Relaxed structures: amorphous SiO2/HfO2 with an oxide layer of 75% Ga and 25% Zr

Each slab has the added oxide between SiO2 below and HfO2 above. Learned potentials melted, quenched and relaxed it. DFT then relaxed only its middle, for up to 12 steps.

A slab (Ga6Hf24O109Si24Zr2), relaxed in r2SCAN:
165
Lattice="10.5 0 0 0 10.5 0 0 0 29" pbc="T T F"
O 6.755 5.609 5.409
O 3.919 6.022 5.399
O 9.316 6.219 5.417
O 10.026 8.776 5.415
O 8.464 3.611 5.583
O 1.366 6.71 5.582
O 8.96 0.891 5.798
Si 8.218 5.173 5.982
Si 10.4 7.28 5.983
O 2.693 2.35 6.096
Si 5.292 5.45 6.082
O 5.055 3.831 6.15
O 0.951 0.298 6.263
Si 9.948 10.167 6.266
Si 2.692 6.386 6.434
Si 8.991 2.382 6.502
O 4.995 1.237 6.79
Si 4.161 2.634 6.768
O 0.071 2.704 6.775
Si 1.38 1.749 6.861
O 3.12 7.67 7.327
O 5.401 6.365 7.449
O 5.299 9.043 7.402
O 2.547 5.173 7.527
O 8.339 5.241 7.601
O 10.437 7.407 7.614
O 9.418 9.768 7.764
Si 5.199 0.071 7.917
O 8.08 2.36 7.856
Si 4.609 7.704 7.985
O 3.86 3.095 8.29
O 1.715 1.569 8.425
O 6.625 0.3 8.624
Si 9.597 8.398 8.614
O 3.906 0.121 8.895
Si 3.162 4.442 8.854
O 8.208 7.57 8.883
Si 7.768 1.32 9.046
Si 8.342 5.941 9.042
Si 2.648 0.867 9.602
O 4.351 5.232 9.589
O 4.532 7.86 9.579
O 9.801 5.596 9.689
O 1.818 4.305 9.783
O 7.077 5.306 9.88
O 10.219 8.781 10.028
O 1.714 6.796 10.169
Si 0.802 5.471 10.409
O 1.966 10.161 10.385
O 8.283 1.357 10.466
O 3.247 2.006 10.642
Si 5.622 5.128 10.586
Ga 2.049 8.412 10.907
Si 5.02 7.925 11.108
O 6.202 9.041 11.206
O 5.394 3.678 11.278
O 5.499 1.096 11.492
Si 4.484 2.369 11.63
O 5.482 6.442 11.576
Si 10.049 8.805 11.67
O 0.389 5.076 11.934
O 3.7 8.474 11.942
O 8.816 7.802 11.975
O 9.889 10.356 12.078
Si 6.162 10.336 12.167
O 0.923 8.339 12.348
O 7.542 0.125 13.002
O 9.188 2.372 12.954
Si 9.092 0.795 13.069
O 4.013 2.481 13.158
Ga 8.811 6.6 13.275
O 1.466 2.798 13.52
Zr 10.345 3.935 13.527
O 8.181 4.877 13.491
O 5.421 9.78 13.536
Ga 3.561 9.44 13.636
O 2.653 0.421 14.05
Si 2.75 2.035 14.105
O 10.143 6.155 14.544
O 8.064 7.921 14.609
Ga 7.059 9.456 14.572
O 9.332 0.391 14.652
O 5.502 4.286 14.709
O 3.614 8.245 14.93
Ga 7.267 4.345 15.004
O 10.139 3.324 15.492
O 3.014 2.669 15.637
O 2.61 5.885 15.808
Hf 4.098 4.402 15.984
Hf 9.26 1.734 16.087
O 7.507 2.822 16.101
Hf 9.199 7.008 16.054
Si 3.561 7.204 16.087
O 6.668 10.091 16.126
O 7.832 5.587 16.382
O 4.963 6.385 16.39
O 0.248 1.318 17.518
O 0.077 7.399 17.501
O 2.933 7.749 17.503
O 5.529 4.216 17.611
O 8.036 8.014 17.559
O 8.201 0.941 17.786
O 2.911 4.415 17.846
O 0.421 4.463 17.902
Hf 6.55 6.422 17.861
O 5.54 8.143 18.004
O 5.499 0.979 18.114
Hf 6.728 2.537 18.054
Hf 1.591 2.755 18.057
Hf 1.71 6.152 18.107
Hf 6.792 9.776 18.081
O 8.377 2.98 19.143
O 8.329 6.116 19.15
O 3.208 2.377 19.183
Hf 9.514 7.983 19.246
Hf 9.667 0.791 19.298
O 3.082 9.861 19.341
Hf 4.322 4.396 19.38
Zr 9.535 4.551 19.385
Hf 4.04 8.199 19.364
Ga 4.208 0.791 19.517
O 8.332 9.66 19.488
O 3.091 6.253 19.574
O 5.669 6.007 19.655
O 0.283 9.656 19.695
O 0.465 2.622 19.764
O 5.733 2.933 19.838
O 0.403 6.307 19.79
O 5.611 9.69 19.881
O 4.487 0.956 21.433
O 9.737 0.962 21.43
O 4.491 4.457 21.433
O 9.74 4.463 21.432
O 4.493 7.962 21.436
O 9.744 7.955 21.434
O 1.762 0.956 21.626
O 7.012 0.958 21.63
O 1.766 4.457 21.628
O 7.016 4.458 21.627
O 1.771 7.956 21.627
O 7.018 7.955 21.629
Hf 0.648 2.707 21.914
Hf 5.898 2.708 21.917
Hf 0.65 6.208 21.917
Hf 5.902 6.207 21.918
Hf 0.651 9.705 21.913
Hf 5.899 9.706 21.918
Hf 3.233 0.955 23.015
Hf 8.483 0.957 23.015
Hf 3.233 4.455 23.017
Hf 8.485 4.457 23.017
Hf 3.237 7.956 23.018
Hf 8.487 7.956 23.017
O 2.084 2.704 23.443
O 4.525 2.706 23.385
O 7.335 2.709 23.444
O 9.775 2.709 23.383
O 2.087 6.207 23.447
O 4.528 6.204 23.386
O 7.338 6.207 23.446
O 9.779 6.207 23.389
O 2.086 9.705 23.442
O 4.528 9.708 23.391
O 7.337 9.706 23.444
O 9.777 9.709 23.381

A slab (Ga6Hf24O109Si24Zr2), relaxed in r2SCAN:
165
Lattice="10.5 0 0 0 10.5 0 0 0 29" pbc="T T F"
O 10.09 9.16 5.437
O 9.346 1.275 5.521
O 10.116 6.56 5.506
O 9.196 4.045 5.652
O 2.081 8.043 5.746
Si 0.441 7.893 6.018
O 7.469 5.895 6.187
Si 9.2 10.285 6.213
Si 9.087 5.543 6.298
O 4.703 9.292 6.337
O 7.614 9.796 6.309
Si 9.341 2.633 6.442
O 5.853 1.203 6.503
O 4.55 5.86 6.493
Si 3.198 8.731 6.818
Si 6.062 10.117 6.848
O 5.995 3.833 6.964
Si 6.083 5.442 6.96
O 0.166 2.857 7.344
Si 6.465 2.39 7.446
O 8.076 2.392 7.421
O 2.293 9.936 7.413
O 10.027 10.475 7.618
Si 3.392 6.002 7.695
O 0.282 7.858 7.66
O 1.754 5.787 7.761
O 9.614 5.577 7.874
O 3.493 7.612 7.971
Si 1.002 10.329 8.312
O 6.267 6.156 8.403
Si 0.398 6.431 8.47
O 6.15 9.936 8.465
O 3.85 4.76 8.664
O 1.461 1.271 8.894
Si 0.568 2.601 8.886
O 6.029 2.026 8.964
O 9.671 2.436 9.614
O 1.545 3.709 9.585
Si 6.289 0.559 9.682
O 0.917 9.445 9.69
Si 3.027 4.223 9.959
Si 6.723 6.21 9.953
O 10.464 6.595 10.004
O 7.699 7.547 10.153
O 7.812 0.581 10.291
O 8.005 5.224 10.315
Si 8.952 6.564 10.641
O 4.014 3.159 10.705
O 5.178 0.312 10.846
Si 9.078 1.499 10.777
O 2.907 5.499 10.973
O 5.49 5.993 11.03
Si 1.031 10.03 11.207
O 10.359 0.676 11.355
O 2.599 10.426 11.462
O 8.581 2.603 11.803
Si 4.148 5.849 11.965
Si 4.086 0.15 12.086
Si 4.612 2.962 12.197
O 9.196 6.783 12.201
O 0.618 8.937 12.322
O 6.175 2.888 12.483
O 3.982 1.64 12.843
Si 7.685 3.251 12.947
O 4.12 4.386 12.97
O 3.887 7.021 12.968
O 10.286 4.563 13.218
O 7.707 4.855 13.192
O 4.596 9.624 13.189
Si 9.13 5.656 13.346
Si 0.489 9.233 13.926
O 1.59 2.881 14.226
O 1.38 0.008 14.275
O 8.378 2.595 14.267
Ga 10.237 3.297 14.548
Ga 3.06 7.415 14.529
O 9.473 9.427 14.477
Ga 2.917 4.089 14.553
O 1.233 7.902 14.611
O 9.338 6.451 14.739
Ga 5.564 9.112 14.685
O 6.829 7.874 14.83
O 2.457 5.735 15.124
O 6.406 0.227 15.22
Ga 8.521 8.066 15.293
O 10.196 1.676 15.639
Hf 1.698 1.4 15.65
O 4.091 8.345 15.716
O 3.625 2.969 15.83
Zr 8.247 1.219 15.945
O 3.281 0.302 16.113
O 10.436 4.402 16.054
Zr 0.602 6.377 16.067
Hf 5.006 1.353 16.21
O 6.677 2.572 16.226
O 9.609 7.789 16.802
O 1.723 7.628 17.361
O 8.777 10.373 17.499
O 1.573 2.471 17.569
Hf 3.21 9.185 17.554
O 1.318 10.202 17.634
O 5.103 10.315 17.644
O 8.64 2.443 17.658
O 5.092 4.925 17.803
O 1.54 5.11 17.791
O 8.501 4.968 17.852
O 4.92 2.398 17.961
Hf 6.83 3.66 18.028
Hf 10.276 3.74 18.073
Ga 10.23 9.104 18.051
Hf 3.292 3.69 18.151
O 6.885 7.36 18.928
O 3.622 7.573 18.944
Hf 1.716 6.53 19.209
O 10.329 7.522 19.234
Hf 8.557 0.985 19.266
Hf 1.518 1.091 19.265
Hf 5.231 6.334 19.262
Hf 8.563 6.373 19.291
Hf 5.179 0.888 19.35
O 6.872 2.237 19.432
O 10.322 2.224 19.477
O 3.264 10.229 19.542
O 3.12 2.343 19.596
O 10.327 4.979 19.714
O 3.281 5.072 19.712
O 10.268 10.19 19.72
O 6.821 4.937 19.785
O 6.859 10.283 19.794
O 1.561 0.881 21.384
O 5.073 0.876 21.388
O 8.573 0.88 21.386
O 1.556 6.128 21.381
O 5.072 6.125 21.383
O 8.56 6.131 21.384
O 1.562 3.605 21.574
O 5.064 3.599 21.572
O 8.562 3.604 21.576
O 1.567 8.855 21.57
O 5.069 8.852 21.576
O 8.568 8.853 21.581
Hf 3.313 4.718 21.862
Hf 6.813 4.722 21.867
Hf 10.311 4.723 21.865
Hf 3.318 9.971 21.867
Hf 6.82 9.971 21.87
Hf 10.318 9.975 21.868
Hf 1.562 2.138 22.966
Hf 5.066 2.138 22.967
Hf 8.565 2.137 22.967
Hf 1.564 7.388 22.961
Hf 5.067 7.385 22.964
Hf 8.566 7.385 22.968
O 3.315 0.846 23.334
O 6.821 0.847 23.339
O 10.318 0.847 23.341
O 3.314 6.096 23.326
O 6.815 6.096 23.34
O 10.311 6.097 23.336
O 3.314 3.287 23.392
O 6.811 3.288 23.396
O 10.312 3.289 23.394
O 3.315 8.535 23.392
O 6.815 8.537 23.398
O 10.32 8.538 23.394

A slab (Ga6Hf24O109Si24Zr2), relaxed in r2SCAN:
165
Lattice="10.5 0 0 0 10.5 0 0 0 29" pbc="T T F"
O 8.869 8.301 5.423
O 10.175 5.834 5.544
O 0.759 0.532 5.68
O 0.396 3.266 5.726
O 6.502 7.397 5.67
O 6.655 10.052 5.673
O 6.299 2.237 5.809
O 8.28 4 5.824
O 0.887 8.255 5.984
Si 10.03 7.358 6.111
Si 7.415 8.677 6.067
Si 9.808 4.388 6.218
O 5.803 4.938 6.222
Si 6.811 3.659 6.416
Si 0.844 1.93 6.531
Si 6.358 0.833 6.654
Si 0.954 9.727 6.666
Si 6.037 6.415 6.865
O 2.39 1.992 7.094
O 2.43 9.941 7.334
O 4.859 0.7 7.37
O 4.779 7.23 7.507
O 7.738 0.859 7.553
O 10.222 1.77 7.73
O 9.678 7.114 7.674
O 7.6 8.695 7.709
O 10.159 9.803 7.688
Si 3.263 0.778 7.804
O 9.866 4.404 7.833
O 6.827 3.411 8.012
O 7.197 6.24 8.024
Si 9.21 0.554 8.2
Si 8.287 7.394 8.442
O 2.878 5.903 8.574
O 4.265 3.652 8.831
Si 3.914 7.117 8.85
O 1.66 3.735 9.244
Si 5.811 3.211 9.259
Si 0.085 4.168 9.255
O 2.64 8.138 9.315
O 3.077 0.771 9.39
Si 3.047 4.538 9.446
O 9.158 0.584 9.831
O 5.67 1.712 9.901
O 4.998 7.452 9.995
O 8.34 7.751 9.989
O 9.817 3.064 10.13
O 0.006 5.557 10.079
O 6.547 4.061 10.431
O 0.211 8.781 10.541
Si 1.757 8.274 10.655
Si 9.947 1.614 10.841
Si 2.52 0.638 10.892
O 1.01 1.155 11.015
O 3.409 4.948 10.982
Si 9.316 8.213 11.172
Si 5.255 1.233 11.417
Ga 4.747 8.548 11.439
O 2.594 9.533 11.381
Si 0.321 5.907 11.639
O 1.633 6.915 11.562
O 5.55 10.15 11.62
O 3.646 1.435 11.74
Si 6.474 3.886 12.035
O 9.617 6.899 12.072
O 8.588 9.208 12.227
O 9.297 1.847 12.298
O 6.019 2.344 12.374
Si 3.992 5.667 12.359
O 5.521 5.09 12.499
O 4.141 7.268 12.51
O 0.345 4.623 12.584
O 7.81 4.345 12.885
Ga 9.506 3.505 13.079
O 3.247 5.081 13.661
O 7.144 7.463 13.745
Si 8.199 8.669 13.723
Ga 7.189 5.693 14.267
O 9.587 8.234 14.512
O 0.253 0.381 14.563
O 7.654 9.995 14.6
O 2.476 8.534 14.7
Ga 0.808 9.188 14.715
O 9.408 2.991 14.843
O 5.901 4.745 15.157
Hf 9.078 0.961 15.317
O 8.752 5.672 15.331
Zr 3.941 4.837 15.491
O 4.566 6.807 16.12
O 2.694 3.184 16.228
O 2.283 5.988 16.308
Zr 9.357 7.383 16.522
O 0.663 8.553 16.482
Ga 7.245 9.522 16.513
Hf 8.956 4.017 16.585
Hf 2.85 7.996 16.56
O 9.073 10.018 16.773
O 8.184 2.112 16.866
O 7.249 7.733 16.876
Ga 2.602 1.487 16.98
O 3.054 10.117 17.015
O 6.319 0.214 17.386
O 10.435 5.939 17.406
O 0.805 1.096 17.477
O 0.136 3.511 17.544
O 7.443 5.121 17.544
Hf 1.808 4.635 17.685
Hf 5.647 6.595 17.769
O 4.104 4.685 17.858
O 4.002 1.63 18.235
O 4.583 8.222 18.264
Hf 0.424 9.711 18.255
O 9.561 8.197 18.524
O 1.744 8.181 18.607
Hf 7.373 1.271 18.786
Hf 4.003 10.125 18.899
O 6.187 2.892 19.135
Hf 0.233 2.182 19.166
O 8.817 2.935 19.217
O 2.112 3.078 19.175
Hf 4.177 3.293 19.324
Hf 0.323 6.814 19.289
Hf 7.535 4.483 19.395
O 9.448 0.461 19.451
O 1.907 5.593 19.494
O 2.086 0.131 19.624
O 5.791 5.563 19.643
O 5.75 0.268 19.747
O 9.2 5.599 19.766
O 0.442 1.771 21.308
O 3.945 1.766 21.308
O 7.45 1.77 21.312
O 0.445 7.021 21.32
O 3.947 7.016 21.317
O 7.453 7.019 21.316
O 0.448 4.494 21.516
O 3.945 4.49 21.506
O 7.45 4.493 21.511
O 0.449 9.741 21.508
O 3.95 9.739 21.502
O 7.453 9.742 21.506
Hf 2.2 0.356 21.788
Hf 5.701 0.357 21.791
Hf 9.2 0.36 21.794
Hf 2.198 5.608 21.804
Hf 5.697 5.607 21.797
Hf 9.199 5.61 21.805
Hf 0.447 3.018 22.898
Hf 3.946 3.019 22.893
Hf 7.447 3.021 22.898
Hf 0.45 8.275 22.903
Hf 3.951 8.273 22.898
Hf 7.452 8.273 22.899
O 2.195 1.725 23.259
O 5.697 1.726 23.264
O 9.197 1.728 23.269
O 2.199 4.167 23.331
O 5.694 4.167 23.321
O 9.197 4.17 23.331
O 2.2 6.98 23.274
O 5.702 6.977 23.269
O 9.199 6.98 23.278
O 2.203 9.422 23.322
O 5.701 9.419 23.32
O 9.201 9.424 23.326

A slab (Ga6Hf24O109Si24Zr2), relaxed in r2SCAN:
165
Lattice="10.5 0 0 0 10.5 0 0 0 29" pbc="T T F"
O 4.819 0.511 5.487
O 5.513 8.206 5.639
O 2.461 5.691 5.651
O 10.147 10.12 5.727
O 2.208 0.648 5.815
O 3.628 3.132 5.841
O 5.112 5.533 5.827
O 7.657 6.452 5.792
O 1.726 8.403 5.754
O 7.354 10.024 5.755
O 10.402 6.494 6.021
Si 5.764 9.775 6.082
Si 3.611 1.467 6.163
Si 6.106 6.777 6.231
Si 1.202 9.896 6.234
Si 3.704 4.766 6.253
Si 1.471 6.856 6.288
Si 8.765 9.824 6.572
Si 8.962 6.721 6.763
O 8.879 8.307 7.168
O 5.441 9.821 7.689
O 8.666 0.412 7.761
O 3.866 1.414 7.764
O 6.324 6.992 7.836
O 1.096 9.805 7.838
O 8.414 3.063 7.909
O 3.632 4.993 7.874
O 1.766 6.825 7.897
O 8.94 5.704 8.042
Si 5.03 0.634 8.581
O 6.371 1.542 8.631
Si 7.987 1.631 8.558
Si 3.048 6.274 8.719
Si 8.961 4.293 8.839
O 4.09 7.516 8.917
O 1.028 1.359 9.226
O 0.04 3.918 9.2
Si 5.665 7.212 9.298
Si 1.022 10.249 9.353
Si 0.904 2.779 9.962
O 7.832 4.333 10.038
O 4.663 0.382 10.124
O 8.572 1.61 10.072
O 2.427 3.253 10.08
O 2.372 5.846 10.099
O 5.645 5.793 10.064
O 10.167 9.82 10.124
O 5.094 3.37 10.237
O 2.197 9.499 10.186
O 6.456 8.183 10.351
Si 6.306 4.433 10.612
Si 3.693 3.378 11.042
O 0.172 2.506 11.394
Si 9.176 1.887 11.539
Si 4.611 0.577 11.742
Si 2.352 5.916 11.703
Si 2.383 9.003 11.738
Si 9.917 9.547 11.698
O 8.715 8.517 11.79
Si 7.16 8.055 11.86
O 3.637 1.993 11.972
O 2.798 7.453 12.016
O 3.402 4.64 12.058
O 6.256 4.295 12.211
O 7.37 6.526 12.32
O 3.648 9.874 12.258
O 9.296 0.435 12.367
O 0.931 5.546 12.372
O 0.863 9.207 12.374
O 5.973 0.879 12.513
O 8.202 2.601 12.547
O 6.267 8.788 12.961
Si 6.589 5.486 13.26
Ga 2.921 2.24 13.812
Hf 7.561 1.196 13.863
O 5.199 6.04 13.855
Ga 0.965 4.903 14.06
O 1.291 3.082 14.243
O 2.66 0.594 14.303
O 4.407 2.932 14.508
O 7.459 4.922 14.491
Ga 4.264 4.669 14.603
O 2.596 5.614 14.577
Ga 6.252 9.254 14.715
O 8.103 9.838 14.755
O 8.616 2.425 15.148
O 6.041 0.641 15.29
O 0.149 0.562 15.446
O 10.255 4.833 15.529
O 2.442 8.574 15.51
O 9.826 7.77 15.85
O 5.196 8.213 15.765
Hf 0.176 2.463 15.917
Zr 3.383 6.952 15.916
Hf 2.272 10.455 16.049
Zr 8.195 4.216 16.146
Hf 9.46 9.627 16.327
O 4.519 5.097 16.413
Ga 0.044 6.392 16.744
O 1.793 2.125 17.093
O 3.965 0.034 17.189
O 6.896 2.894 17.247
O 1.808 6.189 17.157
Hf 5.894 1.061 17.256
O 0.869 9.767 17.342
O 8.139 0.557 17.432
O 7.099 5.561 17.353
O 9.552 3.117 17.542
Ga 4.723 8.855 17.477
O 6.248 9.621 17.897
Hf 5.47 4.326 17.976
O 3.833 7.419 17.998
O 4.498 2.467 18.166
O 9.685 5.892 18.264
O 9.33 8.793 18.36
Hf 2.602 2.562 18.938
Hf 8.41 2.234 18.991
Hf 7.991 6.114 19.101
Hf 2.567 6.16 19.083
O 4.182 4.992 19.224
Hf 0.526 9.699 19.214
Hf 7.792 9.731 19.165
O 6.791 1.073 19.543
O 1.672 4.282 19.493
O 9.509 0.668 19.566
O 1.71 0.877 19.585
O 7.137 4.283 19.569
O 7.064 7.828 19.624
O 1.447 7.89 19.63
O 2.915 2.617 21.242
O 2.91 6.116 21.241
O 2.916 9.63 21.243
O 8.167 2.617 21.26
O 8.163 6.121 21.259
O 8.171 9.627 21.26
O 0.385 2.617 21.446
O 0.382 6.116 21.443
O 5.637 6.121 21.446
O 0.388 9.619 21.448
O 5.641 2.619 21.452
O 5.643 9.622 21.451
Hf 1.502 0.869 21.728
Hf 6.757 0.871 21.745
Hf 1.499 4.367 21.726
Hf 6.753 4.37 21.742
Hf 1.497 7.868 21.724
Hf 6.752 7.87 21.743
Hf 4.162 2.619 22.833
Hf 9.419 2.615 22.843
Hf 4.161 6.119 22.83
Hf 9.417 6.115 22.842
Hf 4.165 9.622 22.831
Hf 9.421 9.617 22.843
O 2.871 0.874 23.203
O 8.126 0.87 23.221
O 2.868 4.37 23.199
O 8.121 4.369 23.216
O 2.868 7.871 23.193
O 8.122 7.87 23.216
O 0.069 0.866 23.263
O 5.311 0.869 23.265
O 0.064 4.366 23.26
O 5.307 4.372 23.26
O 0.065 7.864 23.258
O 5.307 7.87 23.261

A slab (Ga6Hf24O109Si24Zr2), relaxed in r2SCAN:
165
Lattice="10.5 0 0 0 10.5 0 0 0 29" pbc="T T F"
O 3.032 5.545 5.307
O 1.016 7.548 5.341
O 3.666 2.724 5.383
O 10.329 9.98 5.532
O 8.821 7.913 5.608
O 6.169 8.656 5.732
O 4.324 0.111 5.768
O 1.853 0.997 5.915
O 9.912 2.078 6.028
O 6.963 6.157 5.972
Si 2.386 6.914 5.989
O 3.54 8.05 5.969
Si 10.304 8.427 6.01
Si 3.625 4.202 6.073
Si 3.38 1.358 6.235
Si 7.364 7.682 6.275
Si 4.714 9.126 6.313
Si 0.332 0.782 6.35
O 5.187 4.408 6.44
O 7.902 3.769 6.46
O 10.488 4.592 6.752
Si 6.7 4.818 6.817
Si 9.413 3.357 6.895
O 2.556 3.998 7.296
O 1.871 6.428 7.472
O 10.494 8.426 7.64
Si 1.29 4.928 7.708
O 3.558 1.579 7.842
O 7.48 7.823 7.875
O 4.841 9.188 7.914
O 0.295 0.471 7.954
O 6.757 5.049 8.429
O 9.469 2.91 8.456
Si 10.331 9.633 8.729
O 4.723 3.605 9.056
Si 4.178 2.091 9.234
O 0.726 4.693 9.222
O 5.162 6.572 9.221
Si 6.562 7.538 9.243
Si 4.824 9.775 9.441
O 8.887 9.897 9.373
Si 5.543 4.964 9.487
O 5.206 0.864 9.551
Si 10.215 3.519 9.76
O 6.068 8.902 9.964
O 0.817 9.305 9.983
O 3.447 9.505 10.264
O 7.521 6.932 10.426
O 3.179 2.225 10.46
O 0.638 2.534 10.638
O 8.924 3.772 10.725
O 6.027 4.908 11.032
Si 2.018 9.515 11.081
Zr 8.68 10.427 11.269
Si 1.951 2.051 11.479
O 6.856 0.065 11.721
O 1.721 0.479 11.713
Si 6.883 6.144 11.71
Si 8.849 3.252 12.266
O 1.905 8.518 12.328
O 9.233 1.644 12.397
O 5.873 7.067 12.578
O 8.032 5.744 12.728
O 9.488 9.566 12.804
O 2.254 2.767 12.886
O 7.375 3.333 12.902
O 9.959 4.119 13.052
Ga 5.899 0.118 13.201
O 10.266 6.881 13.171
Si 9.431 5.598 13.543
Ga 0.546 8.482 13.574
O 4.273 0.641 13.799
Ga 3.51 2.278 14.101
Si 5.742 7.509 14.126
O 7.052 1.226 14.217
O 5.075 3.234 14.202
O 5.484 9.121 14.195
Hf 9.252 0.611 14.316
Si 6.639 2.843 14.281
O 0.532 10.102 14.692
O 4.515 6.774 14.85
O 7.177 7.319 14.924
O 9.345 5.32 15.158
O 1.062 7.394 15.331
O 8.292 9.785 15.309
O 10.147 1.915 15.645
O 7.383 3.396 15.61
O 2.815 1.399 15.702
Zr 4.555 0.018 15.897
Si 7.643 8.49 15.95
Ga 1.145 0.746 16.037
Hf 2.923 7.1 15.966
Ga 10.156 6.554 16.189
O 5.462 1.59 16.542
O 3.139 8.969 16.519
O 6.21 8.999 16.613
O 8.976 7.906 16.8
Hf 9.475 3.471 17.047
Hf 6.339 3.22 17.428
O 0.098 5.369 17.518
O 2.864 6.18 17.612
O 0.906 0.056 17.764
O 4.954 4.53 17.751
O 8.217 2.046 17.857
O 7.957 4.567 17.906
O 4.377 10.342 18.092
O 0.18 2.719 18.404
O 7.922 9.773 18.387
Ga 2.819 9.037 18.498
Hf 9.85 9.015 18.496
O 6.736 7.137 18.623
Hf 5.95 8.881 18.59
O 1.223 8.052 18.687
O 4.218 7.871 19.055
Hf 4.342 5.792 19.16
O 6.088 2.212 19.265
Hf 0.826 6.074 19.336
Hf 7.808 0.959 19.45
Hf 1.092 1.342 19.448
O 2.8 2.32 19.351
Hf 7.933 5.829 19.491
O 9.464 7.386 19.47
Hf 4.361 1.223 19.578
O 9.768 0.067 19.916
O 9.758 4.943 20.045
O 2.585 5.211 19.988
O 2.617 10.275 19.953
O 6.138 5.053 20.069
O 6.121 10.292 20.057
O 0.907 1.026 21.638
O 4.415 1.028 21.633
O 7.918 1.023 21.642
O 0.904 6.274 21.639
O 4.413 6.273 21.635
O 7.909 6.273 21.638
O 0.908 3.749 21.827
O 7.909 3.745 21.827
O 4.411 3.752 21.828
O 0.912 9.002 21.83
O 4.416 9.004 21.818
O 7.918 8.998 21.83
Hf 2.659 4.87 22.12
Hf 6.162 4.87 22.122
Hf 9.657 4.868 22.12
Hf 2.665 10.121 22.116
Hf 6.169 10.121 22.116
Hf 9.665 10.121 22.127
Hf 0.91 2.285 23.219
Hf 4.412 2.286 23.217
Hf 7.91 2.284 23.223
Hf 0.909 7.535 23.219
Hf 4.412 7.538 23.212
Hf 7.911 7.533 23.22
O 2.666 0.997 23.584
O 6.163 0.998 23.586
O 9.665 0.996 23.599
O 2.659 3.438 23.647
O 9.659 3.437 23.648
O 2.66 6.249 23.584
O 6.162 6.248 23.59
O 9.659 6.244 23.59
O 2.665 8.688 23.641
O 6.16 8.689 23.642
O 6.16 3.439 23.651
O 9.662 8.686 23.655
